Relaxed surfaces of CdNi12O16H10F4 (C2/m)

Miller indices refer to the conventional cell with roughly a = 26.1 Å, b = 3.1 Å, c = 9.7 Å, beta = 101.0°. A slab's termination, or an adsorbate's site, needn't be the most stable one. Unless it was free, the lattice is the bulk crystal's, which may come from another functional.

A (20-1) slab (2 Cd, 8 F, 20 H, 24 Ni and 32 O atoms, net moment 16 μB), relaxed in r2SCAN+U:
86
Lattice="3.065 0 0 1.5325 14.7398 0 0 0 34.9615" pbc="T T F"
H 3.065 11.727 7.45
O 3.065 11.051 8.128
Ni 1.532 9.819 8.548
H 3.065 7.622 8.79
O 3.065 8.578 8.847
H 1.532 13.821 9.124
O 1.532 13.137 9.795
Ni 3.065 11.854 10.101
O 1.532 10.445 10.478
H 1.532 1.165 10.795
Ni 3.065 9.016 10.923
H 1.532 6.827 11.278
O 1.532 0.44 11.422
O 1.532 7.799 11.362
F 1.532 5.122 11.632
Ni 1.532 13.881 11.708
O 3.065 12.451 12.105
Ni 1.532 11.07 12.539
F 3.065 2.476 12.846
O 3.065 9.66 12.908
Cd 3.065 4.688 13.123
Ni 1.532 1.147 13.293
Ni 1.532 8.246 13.306
F 3.065 6.905 13.713
O 1.532 14.475 13.714
Ni 3.065 13.083 14.155
O 1.532 11.669 14.532
F 1.532 4.421 14.739
Ni 3.065 10.244 14.945
O 1.532 1.626 15.221
O 1.532 8.912 15.179
H 1.532 2.592 15.276
H 3.065 6.792 15.565
Ni 3.065 0.397 15.748
H 1.532 8.192 15.819
O 3.065 13.701 16.158
O 3.065 6.402 16.451
Ni 1.532 12.292 16.593
Ni 1.532 5.1 16.734
H 3.065 2.985 16.836
O 3.065 10.967 16.824
O 3.065 3.869 17.216
H 1.532 9.085 17.401
H 3.065 10.348 17.561
O 3.065 0.825 17.746
H 3.065 1.708 18.125
O 1.532 8.466 18.137
Ni 3.065 14.333 18.227
Ni 3.065 7.141 18.368
O 1.532 13.031 18.511
O 1.532 5.732 18.804
H 3.065 11.242 19.142
Ni 3.065 4.296 19.213
H 1.532 12.641 19.396
H 1.532 2.101 19.686
O 1.532 3.067 19.741
O 3.065 10.521 19.782
Ni 1.532 9.19 20.017
F 1.532 0.272 20.222
O 3.065 7.764 20.43
Ni 1.532 6.35 20.806
O 3.065 4.958 21.248
F 1.532 12.528 21.248
Ni 1.532 3.546 21.668
Ni 3.065 11.187 21.656
Cd 3.065 0.005 21.839
F 3.065 2.218 22.116
O 1.532 9.773 22.054
Ni 3.065 8.363 22.423
O 1.532 6.982 22.857
Ni 3.065 5.553 23.254
F 3.065 14.311 23.33
O 1.532 4.253 23.539
O 3.065 11.634 23.599
H 3.065 12.606 23.684
Ni 1.532 10.417 24.038
H 1.532 3.528 24.167
O 3.065 8.988 24.484
Ni 1.532 7.579 24.861
O 3.065 6.296 25.167
H 3.065 5.612 25.837
O 1.532 10.855 26.115
H 1.532 11.812 26.171
Ni 3.065 9.614 26.413
O 1.532 8.382 26.834
H 1.532 7.706 27.511

A (100) slab (1 Cd, 4 F, 10 H, 12 Ni and 16 O atoms, net moment 8 μB), relaxed in r2SCAN+U with the first 17 atoms held:
43
Lattice="3.065 0 0 0 9.6559 0 0 0 27.4786" pbc="T T F"
O 0 2.789 11.339
O 1.532 0.269 11.828
H 0 6.653 12.012
O 0 7.574 12.295
Ni 1.532 3.847 12.366
Ni 0 1.322 12.864
Ni 1.532 8.445 13.332
O 0 4.703 13.396
H 0 5.648 13.576
O 1.532 2.344 13.895
O 0 9.492 14.376
H 1.532 6.189 14.695
Ni 0 3.391 14.938
O 1.532 7.134 14.875
Ni 1.532 0.859 15.407
Ni 0 7.99 15.905
O 1.532 4.263 15.976
F 0 8.452 7.064
Cd 1.532 7.161 7.816
H 1.532 2.999 7.997
F 0 5.619 8.079
H 0 0.372 8.539
O 1.532 3.224 8.928
O 0 0.67 9.456
Ni 0 4.246 9.746
F 1.532 7.823 9.9
Ni 1.532 1.728 10.291
O 1.532 5.145 10.735
H 1.532 6.111 10.713
Ni 0 8.902 10.824
H 1.532 5.173 16.288
O 0 1.884 16.441
O 1.532 9.024 16.94
Ni 1.532 2.998 17.499
O 0 6.644 17.569
H 0 5.675 17.724
Ni 0 0.464 17.96
F 0 4.014 18.374
Ni 1.532 7.612 18.43
O 1.532 1.477 18.815
O 0 8.551 19.349
H 1.532 1.8 19.717
H 0 8.857 20.257

A (201) slab (2 Cd, 8 F, 20 H, 24 Ni and 32 O atoms, net moment 16 μB), relaxed in r2SCAN+U:
86
Lattice="3.065 0 0 1.5325 17.7059 0 0 0 31.5459" pbc="T T F"
F 1.532 16.621 7.242
H 3.065 14.259 7.792
H 1.532 1.307 7.855
Ni 3.065 16.617 8.498
O 1.532 0.908 8.727
O 3.065 14.614 8.683
H 1.532 12.044 9.276
H 3.065 3.533 9.381
Ni 3.065 0.985 10.027
Ni 1.532 14.516 9.982
O 1.532 12.481 10.128
O 1.532 16.601 10.086
O 3.065 3.033 10.198
H 3.065 9.847 10.656
F 1.532 5.348 11.288
Ni 3.065 12.348 11.432
O 1.532 1.009 11.548
Ni 1.532 3.121 11.488
O 3.065 10.277 11.511
O 3.065 14.447 11.504
Ni 3.065 16.579 11.488
Cd 3.065 6.443 12.348
F 1.532 7.972 12.691
O 3.065 3.077 12.827
Ni 1.532 10.139 12.811
O 1.532 12.26 12.922
Ni 1.532 14.42 12.91
Ni 3.065 0.979 12.986
O 1.532 16.529 12.986
H 3.065 3.689 13.572
O 3.065 10.158 14.142
O 1.532 0.825 14.335
F 3.065 5.531 14.295
Ni 3.065 12.224 14.367
O 3.065 14.348 14.404
Ni 3.065 16.501 14.423
H 1.532 3.129 14.9
H 1.532 7.963 14.95
H 3.065 9.554 14.891
H 1.532 1.301 15.171
Ni 1.532 5.541 15.746
O 1.532 12.331 15.73
O 1.532 3.554 15.764
O 1.532 7.543 15.816
Ni 1.532 14.333 15.8
O 1.532 16.32 15.782
H 3.065 0.868 16.375
H 1.532 11.911 16.596
H 1.532 16.745 16.646
H 3.065 10.32 16.655
Ni 3.065 3.373 17.123
O 3.065 5.526 17.142
O 3.065 1.343 17.211
Ni 3.065 7.65 17.179
F 3.065 14.343 17.251
O 3.065 9.716 17.404
H 3.065 16.186 17.974
Ni 1.532 1.189 18.56
O 1.532 3.345 18.56
Ni 1.532 5.454 18.636
O 1.532 7.614 18.623
Ni 1.532 9.735 18.735
O 3.065 16.797 18.719
F 1.532 11.902 18.855
Cd 3.065 13.432 19.198
O 3.065 1.16 19.998
O 3.065 5.427 20.042
O 3.065 9.597 20.035
Ni 3.065 3.295 20.058
Ni 3.065 7.526 20.114
Ni 1.532 16.753 20.058
F 1.532 14.526 20.258
H 3.065 10.028 20.89
O 3.065 16.841 21.348
O 1.532 7.393 21.418
Ni 1.532 1.183 21.519
O 1.532 3.273 21.46
Ni 1.532 5.359 21.564
H 3.065 16.341 22.165
H 1.532 7.831 22.27
O 3.065 1.26 22.819
O 3.065 5.26 22.863
Ni 3.065 3.257 23.048
H 3.065 0.862 23.691
H 3.065 5.615 23.753
F 1.532 3.253 24.304

A (311) slab (4 Cd, 16 F, 40 H, 48 Ni and 64 O atoms, net moment 32 μB), relaxed in r2SCAN+U:
172
Lattice="10.1307 0 0 -0.984 13.8677 0 0 0 25.7113" pbc="T T F"
F 5.378 12.392 7.103
H 8.015 7.421 7.439
Ni 3.897 13.593 7.548
H 2.474 11.368 7.739
O 3.493 1.101 7.757
F 5.611 8.795 7.825
Ni 2.169 2.598 7.966
O 0.853 4.099 8.02
O 8.764 7.289 8.024
Ni -0.371 5.652 8.121
O 2.606 12.231 8.144
H 7.47 4.41 8.214
O 5.388 5.896 8.233
H 6.319 6.07 8.395
Cd 6.105 10.769 8.393
Ni 1.187 13.653 8.407
O 2.822 8.731 8.542
O 0.779 1.271 8.565
Ni 9.6 2.834 8.64
Ni 4.262 7.433 8.584
O 8.326 4.394 8.657
H 7.339 1.447 8.83
H -0.347 11.46 8.773
O 5.472 2.947 8.866
H 3.118 9.52 9.01
O -0.264 12.401 8.973
Ni 8.493 13.792 9.144
O 8.241 1.455 9.169
H 6.341 3.09 9.25
Ni 4.318 4.542 9.185
O 2.872 6.035 9.364
O 4.481 13.742 9.423
Ni 1.497 7.653 9.501
H 5.414 13.507 9.536
Ni 4.246 1.55 9.641
F 7.018 12.452 9.614
O 0.103 9.109 9.682
O 2.817 3.079 9.814
Ni 1.442 4.643 9.929
F 4.471 10.788 9.894
Ni 8.714 7.826 9.98
F 7.318 9.539 9.989
O 0.026 6.191 10.052
Ni 3.155 12.355 10.159
H 1.47 10.417 10.325
O 2.74 0.085 10.368
Ni 1.336 1.653 10.524
H 6.489 6.521 10.487
O -0.097 3.22 10.618
F 4.803 7.637 10.561
H 0.171 9.327 10.619
Ni 8.619 4.837 10.679
O 7.402 6.475 10.8
O 1.739 11.155 10.89
Ni 0.295 12.56 10.983
O 9.966 0.256 11.102
H 6.42 3.382 11.051
H 8.648 10.606 11.075
Ni 8.565 1.837 11.205
O 4.634 4.78 11.157
Ni 3.365 6.325 11.31
O 7.324 3.429 11.38
O 1.977 7.747 11.439
Cd 5.57 9.524 11.378
H 6.394 0.285 11.495
O 4.569 1.798 11.637
H 5.498 4.928 11.558
O 8.94 11.342 11.632
Ni 7.537 12.737 11.723
H 2.367 8.551 11.812
O 7.272 0.417 11.871
Ni 3.323 3.384 11.855
H 5.477 1.859 11.951
O 1.897 4.943 11.99
Ni 0.478 6.554 12.105
O 9.113 7.983 12.064
O 3.547 12.606 12.141
H 4.477 12.405 12.318
Ni 3.289 0.375 12.356
F 6.08 11.439 12.38
O 1.846 1.977 12.49
H 9.169 8.841 12.498
Ni 0.421 3.564 12.589
F 3.624 9.66 12.624
O 9.139 5.146 12.698
Ni 7.699 6.764 12.825
Ni 2.249 11.234 12.886
O 0.809 12.853 13.013
Ni 0.38 0.567 13.122
F 6.324 8.338 13.088
O 9.086 2.154 13.221
H 0.779 9.157 13.213
F 3.868 6.559 13.332
Ni 7.643 3.755 13.356
H 5.471 5.594 13.394
O 6.401 5.392 13.57
O 0.835 10.015 13.648
Ni -0.661 11.445 13.606
O 8.051 13.055 13.721
H 5.455 2.272 13.761
O 3.66 3.714 13.84
Ni 7.609 0.746 13.856
H 7.581 9.447 13.899
Ni 2.411 5.261 13.988
O 6.362 2.333 14.075
O 1.008 6.657 14.079
H 4.537 3.846 14.217
H 4.45 13.07 14.154
O 3.608 0.702 14.331
Cd 4.378 8.475 14.333
O 7.97 10.251 14.272
Ni 6.583 11.673 14.401
Ni 2.367 2.293 14.506
O 0.966 3.875 14.609
H 1.3 7.392 14.637
O 5.314 13.219 14.554
H 4.511 0.749 14.66
Ni 9.653 5.438 14.728
O 8.209 6.843 14.821
O 2.546 11.524 14.911
Ni 1.329 13.162 15.032
O 0.898 0.911 15.093
H -0.354 8.671 15.092
F 5.145 10.361 15.15
Ni 9.596 2.478 15.188
H 3.459 11.477 15.224
O 8.192 4.045 15.344
H 8.478 7.581 15.386
Ni 6.793 5.643 15.552
F 2.63 8.459 15.722
Ni 1.234 10.172 15.731
O -0.209 11.807 15.659
F 5.477 7.211 15.818
Ni 8.506 13.355 15.783
O 8.115 1.051 15.897
O -0.286 8.889 16.029
Ni 6.686 2.581 16.071
F 2.93 5.546 16.097
H 4.534 4.491 16.176
Ni 8.451 10.346 16.211
O 5.467 4.256 16.288
O 7.076 11.963 16.347
H 4.591 1.041 16.462
O 2.691 2.675 16.542
Ni 5.63 13.456 16.527
Ni 1.455 4.206 16.567
O 0.081 5.597 16.739
H 6.829 8.478 16.701
O 5.46 1.183 16.845
H 3.593 2.683 16.882
H 0.164 6.538 16.938
Ni 1.332 1.296 17.071
O 0.022 2.859 17.147
Ni 5.686 10.565 17.127
O 1.622 13.604 17.054
O 7.126 9.267 17.169
Ni 8.761 4.345 17.305
Cd 3.843 7.229 17.318
H 3.629 11.928 17.316
O 4.56 12.103 17.479
H 2.478 13.588 17.497
O 7.342 5.767 17.567
Ni 0.189 12.346 17.591
O 10.079 0.031 17.691
Ni 8.763 1.533 17.745
O 1.184 10.71 17.687
F 4.337 9.203 17.886
O 7.439 3.029 17.955
H 7.474 6.63 17.972
Ni 6.051 4.406 18.163
H 1.933 10.577 18.273
F 4.57 5.606 18.608

A (001) slab (2 Cd, 8 F, 20 H, 24 Ni and 32 O atoms, net moment 16 μB), relaxed in r2SCAN+U with the first 54 atoms held:
86
Lattice="3.065 0 0 1.5325 13.1204 0 0 0 34.4124" pbc="T T F"
H 1.532 1.505 11.497
O 1.532 0.706 12.039
O 3.065 8.837 12.135
O 1.532 11.421 12.075
O 3.065 3.796 12.165
O 1.532 6.243 12.184
H 3.065 2.872 12.431
Ni 3.065 0.088 13.225
Ni 1.532 8.018 13.335
Ni 3.065 10.603 13.306
Ni 3.065 5.413 13.416
H 3.065 2.63 14.21
O 3.065 1.706 14.475
O 1.532 9.785 14.506
O 3.065 12.379 14.457
O 1.532 4.796 14.602
O 3.065 7.201 14.566
H 1.532 3.996 15.144
Ni 1.532 1.052 15.624
Ni 3.065 8.959 15.732
Ni 1.532 11.572 15.69
Ni 1.532 6.398 15.768
O 3.065 0.26 16.692
F 1.532 2.885 16.67
O 3.065 10.723 16.727
O 1.532 8.106 16.785
F 3.065 5.623 16.986
H 3.065 0.502 17.628
H 1.532 8.003 17.742
H 3.065 10.725 17.688
Cd 3.065 3.667 18.06
H 1.532 9.73 18.432
H 3.065 12.452 18.379
H 3.065 6.833 18.493
F 3.065 1.712 19.135
O 3.065 12.349 19.336
O 3.065 7.075 19.429
O 1.532 9.732 19.394
F 1.532 4.45 19.451
Ni 1.532 0.937 20.353
Ni 3.065 8.884 20.431
Ni 1.532 11.496 20.389
Ni 1.532 6.283 20.497
H 1.532 3.339 20.977
O 1.532 2.539 21.519
O 3.065 0.134 21.555
O 3.065 5.629 21.645
O 3.065 10.671 21.615
O 1.532 8.076 21.664
H 3.065 4.705 21.911
Ni 3.065 1.922 22.705
Ni 1.532 9.852 22.815
Ni 3.065 12.437 22.786
Ni 3.065 7.247 22.896
F 1.532 1.903 7.146
Cd 3.065 1.763 8.598
H 3.065 10.591 8.918
H 3.065 5.298 8.999
H 1.532 7.906 8.972
F 1.532 12.974 9.64
O 1.532 7.884 9.929
O 3.065 10.497 9.871
F 1.532 2.648 9.95
O 3.065 5.257 9.957
Ni 1.532 9.653 10.911
Ni 3.065 12.215 10.865
Ni 1.532 4.451 11.009
Ni 3.065 7.053 10.967
H 3.065 4.487 23.747
O 1.532 1.125 23.937
O 3.065 3.569 24.045
O 1.532 6.593 24.05
O 3.065 9.057 24.002
O 1.532 11.658 23.974
H 1.532 5.867 24.677
Ni 1.532 2.807 25.093
Ni 3.065 0.25 25.154
Ni 3.065 10.767 25.202
Ni 1.532 8.197 25.289
O 3.065 2.093 26.177
O 1.532 9.974 26.242
O 3.065 12.571 26.185
F 3.065 7.47 26.342
H 3.065 2.038 27.133
H 3.065 12.488 27.14
H 1.532 9.795 27.184

A (311) slab (4 Cd, 16 F, 40 H, 48 Ni and 64 O atoms, net moment 32 μB), relaxed in r2SCAN+U:
172
Lattice="10.1307 0 0 -0.984 13.8677 0 0 0 25.2991" pbc="T T F"
H 2.407 11.563 7.228
Ni 4.655 0.016 7.269
H 8.539 7.97 7.391
O 3.35 1.305 7.461
F 8.557 10.591 7.464
F 5.501 8.835 7.632
O 2.575 12.367 7.728
Ni 2.058 2.78 7.77
O 0.757 4.23 7.86
Ni 9.665 5.763 8.022
O 5.378 5.96 8.036
H 6.298 6.252 8.007
O 8.428 7.243 8.011
Ni 1.083 13.781 8.112
H 7.379 4.578 8.168
H -0.66 11.728 8.21
O 0.717 1.406 8.337
O 2.741 8.711 8.305
Cd 6.647 10.464 8.325
Ni 4.219 7.465 8.391
Ni 9.515 2.938 8.472
O 5.441 2.976 8.647
O 8.254 4.483 8.561
H -0.161 9.483 8.637
H 7.265 1.518 8.683
H 3.006 9.563 8.665
O -0.315 12.527 8.675
Ni 9.438 0.025 8.913
O 8.181 1.534 8.982
Ni 4.325 4.602 8.991
O 4.483 13.762 8.994
H 6.291 3.11 9.076
H 5.397 13.442 9.112
O 2.858 6.048 9.203
F 6.968 12.533 9.328
Ni 4.189 1.615 9.413
Ni 1.478 7.66 9.352
O 0.079 9.077 9.481
F 4.647 10.888 9.482
O 2.789 3.128 9.614
Ni 1.413 4.689 9.782
Ni 3.154 12.33 9.776
O 0.012 6.203 9.94
O 2.749 0.117 10.036
Ni 8.726 7.807 9.975
F 7.359 9.387 10.126
H 1.264 10.362 10.159
Ni 1.309 1.697 10.302
H 6.515 6.55 10.353
F 4.769 7.658 10.371
O -0.121 3.25 10.45
O 1.723 11.138 10.547
Ni 8.596 4.852 10.575
Ni 0.291 12.567 10.671
O 7.385 6.451 10.76
O 9.954 0.296 10.865
H 6.39 3.433 10.941
H 8.777 10.573 10.871
Ni 8.543 1.865 11.024
O 4.646 4.795 10.967
Ni 3.362 6.334 11.145
Cd 5.413 9.587 11.164
H 6.384 0.284 11.259
O 7.298 3.442 11.262
H 5.509 5.004 11.343
O 1.961 7.731 11.284
O 4.566 1.803 11.385
O 8.946 11.392 11.355
Ni 7.522 12.752 11.458
O 7.254 0.427 11.648
H 5.474 1.847 11.701
Ni 3.327 3.4 11.662
H 2.317 8.546 11.664
O 3.545 12.604 11.746
O 1.906 4.935 11.836
Ni 0.485 6.538 11.99
O 9.141 7.937 11.989
H 4.465 12.422 11.985
Ni 3.286 0.363 12.062
F 6.059 11.472 12.137
O 1.854 1.981 12.259
H 9.225 8.824 12.35
Ni 0.42 3.565 12.425
F 3.603 9.645 12.443
Ni 2.239 11.237 12.537
O 9.133 5.12 12.598
O 0.815 12.879 12.701
Ni 7.709 6.761 12.763
Ni 0.382 0.566 12.874
F 6.344 8.353 12.856
H 0.723 9.174 12.949
O 9.078 2.15 13.04
Ni 7.646 3.767 13.237
F 3.889 6.526 13.162
H 5.483 5.576 13.314
O 0.807 10.061 13.31
Ni -0.668 11.46 13.309
O 8.042 13.063 13.463
Ni 7.605 0.731 13.637
H 5.458 2.284 13.598
O 6.403 5.394 13.553
H 7.631 9.453 13.635
O 3.678 3.703 13.651
Ni 2.426 5.246 13.841
O 6.366 2.327 13.915
O 1.002 6.606 13.944
O 3.634 0.688 14.037
H 4.548 3.847 14.04
O 7.986 10.267 14.016
H 4.439 12.994 13.956
Cd 4.535 8.411 14.135
Ni 6.586 11.665 14.155
Ni 2.389 2.265 14.275
O 5.302 13.204 14.332
H 4.542 0.697 14.358
O 0.978 3.835 14.434
H 1.171 7.426 14.428
O 2.563 11.547 14.539
Ni 9.657 5.431 14.628
Ni 1.352 13.147 14.724
O 0.922 0.88 14.849
O 8.224 6.861 14.752
F 5.179 10.34 14.928
H 3.433 11.448 14.946
Ni 9.623 2.433 14.997
H 8.684 7.636 15.14
F 2.589 8.611 15.173
O 8.183 4.014 15.263
Ni 1.222 10.191 15.324
O -0.195 11.795 15.36
Ni 6.794 5.668 15.523
Ni 8.535 13.309 15.517
O 8.143 1.003 15.685
F 5.301 7.11 15.818
O -0.262 8.921 15.818
Ni 6.743 2.515 15.886
Ni 8.47 10.338 15.947
F 2.98 5.466 15.971
O 7.089 11.95 16.096
H 4.641 1.02 16.223
H 4.55 4.556 16.187
O 2.751 2.597 16.317
O 5.465 4.236 16.305
Ni 5.623 13.396 16.308
Ni 1.494 4.106 16.386
H 3.667 2.613 16.616
O 0.132 5.472 16.624
H 6.942 8.435 16.634
O 5.491 1.154 16.652
H -0.022 8.515 16.662
O 1.694 13.516 16.738
Ni 1.417 1.193 16.827
Ni 5.729 10.533 16.908
O 0.084 2.724 16.962
Cd 3.301 7.534 16.975
O 7.207 9.287 16.994
H 0.477 6.271 17.089
H 2.569 13.42 17.131
Ni 8.865 4.217 17.187
O 1.519 10.755 17.288
H 3.65 11.747 17.292
O 4.57 12.039 17.263
Ni 0.283 12.235 17.277
O -0.94 13.768 17.439
Ni 8.873 1.35 17.529
O 7.373 5.631 17.571
F 4.446 9.163 17.667
O 7.582 2.826 17.838
F 1.391 7.408 17.835
H 1.409 10.028 17.908
Ni 6.277 4.115 18.03
H 7.541 6.435 18.071

A (001) slab (4 Cd, 16 F, 40 H, 48 Ni and 64 O atoms, net moment 32 μB), relaxed in r2SCAN+U:
172
Lattice="6.1299 0 0 1.5325 13.1204 0 0 0 33.3405" pbc="T T F"
H 3.011 3.365 7.644
H 6.023 3.444 7.631
H 1.492 6.072 7.626
H 4.547 6.069 7.623
H 3.061 8.73 7.55
H 6.086 8.753 7.557
F 4.372 1.35 8.002
F 1.522 10.971 8.196
F 4.637 11.077 8.327
O 3.049 8.627 8.503
O 6.097 8.61 8.505
F 1.46 0.845 8.627
O 2.948 3.526 8.586
O 6.053 3.497 8.588
O 1.477 6.081 8.584
O 4.545 6.06 8.58
Cd 7.229 13.01 8.564
Ni 3.108 10.373 9.43
Ni 4.479 2.671 9.547
Ni 1.508 7.835 9.548
Ni 6.078 10.343 9.45
Ni 1.454 2.638 9.586
Ni 6.079 5.241 9.607
Ni 3.002 5.253 9.607
Ni 4.569 7.809 9.553
H 3.276 12.766 9.986
O 6.258 12.146 10.517
O 3.127 12.016 10.591
H 5.762 12.966 10.64
O 6.015 1.949 10.709
O 1.513 9.635 10.696
O 4.599 9.588 10.724
O 2.975 1.971 10.767
O 1.467 4.426 10.837
O 4.533 4.412 10.837
O 3.03 7.022 10.797
O 6.098 7.016 10.796
H 2.707 1.092 11.049
H 6.07 1.063 11.079
Ni 4.608 11.321 11.825
Ni 1.563 11.398 11.813
Ni 3.044 8.777 11.927
Ni 6.125 8.775 11.93
Ni 3.002 3.583 12.029
Ni 6.064 3.576 12.01
Ni 1.494 6.189 11.976
Ni 4.56 6.189 11.977
H 3.154 0.789 12.769
H 6.165 0.833 12.848
O 4.636 12.984 13.027
O 1.516 7.968 13.143
O 4.578 7.966 13.145
O 3.068 10.569 13.055
O 6.141 10.573 13.051
O 1.555 13.016 13.063
O 1.469 2.951 13.209
O 4.544 2.954 13.215
O 3.026 5.37 13.204
O 6.089 5.367 13.202
H 1.508 2.16 13.762
H 4.559 2.164 13.77
Ni 6.15 12.347 14.217
Ni 3.088 12.355 14.211
Ni 1.532 9.749 14.302
Ni 4.596 9.745 14.305
Ni 1.491 4.561 14.381
Ni 4.559 4.562 14.384
Ni 3.042 7.13 14.362
Ni 6.106 7.13 14.361
F 4.594 1.049 15.275
F 1.546 1.051 15.271
O 3.06 8.905 15.344
O 6.127 8.905 15.342
O 1.553 11.566 15.286
O 4.612 11.564 15.282
O 1.506 6.27 15.41
O 4.572 6.27 15.413
F 3.025 3.784 15.605
F 6.094 3.785 15.609
H 1.558 11.803 16.223
H 4.615 11.81 16.217
H 3.057 8.918 16.306
H 6.126 8.917 16.305
H 1.497 6.155 16.366
H 4.568 6.154 16.369
Cd 3.064 1.839 16.678
Cd 6.13 1.828 16.662
H 1.54 7.87 17.034
H 4.602 7.871 17.036
H 3.1 10.633 16.974
H 6.159 10.634 16.971
H 3.039 4.984 17.118
H 6.112 4.977 17.123
F 1.572 13.004 17.736
F 4.634 13.003 17.732
O 3.092 10.518 17.93
O 6.155 10.518 17.927
O 1.537 7.883 17.996
O 4.6 7.883 17.998
F 1.519 2.616 18.07
F 4.601 2.619 18.066
O 3.044 5.222 18.055
O 6.115 5.223 18.058
Ni 3.066 7.039 19.038
Ni 6.131 7.043 19.035
Ni 1.556 9.658 18.978
Ni 4.622 9.658 18.98
Ni 3.107 12.227 18.96
Ni 6.168 12.226 18.957
Ni 1.51 4.433 19.13
Ni 4.578 4.441 19.123
H 1.557 1.507 19.579
H 4.636 1.504 19.571
O 1.596 0.716 20.132
O 4.651 0.714 20.125
O 1.572 11.418 20.136
O 4.638 11.42 20.138
O 3.081 8.819 20.198
O 6.149 8.821 20.195
O 3.042 3.772 20.277
O 6.092 3.804 20.313
O 1.529 6.219 20.285
O 4.586 6.215 20.289
H 3.03 2.834 20.492
H 6.041 2.878 20.572
Ni 0.063 0.084 21.312
Ni 3.13 0.092 21.33
Ni 1.554 8.011 21.414
Ni 4.602 8.013 21.411
Ni 3.104 10.599 21.364
Ni 6.167 10.599 21.364
Ni 3.035 5.39 21.528
Ni 6.119 5.467 21.515
H 0.358 2.575 22.292
H 3.124 2.605 22.261
O 1.567 9.766 22.543
O 4.63 9.772 22.545
O 3.13 12.362 22.503
O 6.195 12.375 22.504
O 3.18 1.718 22.632
O 6.22 1.697 22.574
O 3.085 7.153 22.644
O 6.129 7.2 22.617
H 4.966 3.822 22.7
O 1.471 4.772 22.75
O 4.469 4.642 22.823
H 1.321 4.022 23.354
Ni 1.595 11.535 23.734
Ni 4.649 11.547 23.733
Ni 1.611 1.03 23.754
Ni 4.716 0.996 23.794
Ni 3.09 8.953 23.792
Ni 6.159 8.979 23.788
Ni 1.49 6.414 23.911
Ni 4.649 6.445 23.89
F 1.605 2.822 24.713
O 0.117 0.141 24.754
O 3.142 0.171 24.753
Cd 3.498 3.778 24.777
O 1.548 8.161 24.837
O 4.63 8.177 24.835
O 3.121 10.707 24.757
O 6.183 10.728 24.76
F 6.09 5.711 25.013
F 3.076 5.817 25.145
F 4.823 2.318 25.339
H 3.172 0.223 25.709
H 0.054 0.303 25.697
H 3.106 10.716 25.714
H 6.18 10.719 25.718
H 4.641 8.035 25.783
H 1.537 8.058 25.79
